Relaxed structures: Ni3Sb with Ag on 5 of 18 Ni sites and Ga on 3 of 6 Sb sites

The cell and atoms relaxed within their starting symmetry. The learned potential PET-MAD chose the sites of any additives.

The crystal (Ag5Ga3Ni13Sb3), relaxed in r2SCAN:
24
Lattice="5.8806 0.0758 -0.1306 2.8644 6.8233 0.454 0.1516 2.3051 8.2127" pbc="T T T"
Ag 2.185 3.102 0.809
Ga 5.126 3.116 0.791
Ni 0.745 1.039 1.421
Ni 3.703 1.075 1.354
Ag 5.127 5.729 2.326
Sb 2.186 5.693 2.393
Ni 6.646 3.601 2.785
Ni 3.684 3.564 2.852
Ga 2.263 1.523 3.415
Ag 5.203 1.538 3.395
Ni 6.541 6.369 4.498
Ni 3.793 6.333 4.558
Sb 5.203 4.172 4.893
Ag 2.262 4.213 4.99
Ni 3.673 1.979 5.434
Ni 0.931 1.944 5.495
Ni 5.202 6.885 6.432
Ga 2.262 6.846 6.498
Ni 6.608 5.004 6.922
Ni 3.869 4.968 6.982
Ag 5.278 2.734 7.429
Sb 2.337 2.774 7.523
Ni 6.612 7.434 8.306
Ni 3.864 7.399 8.366
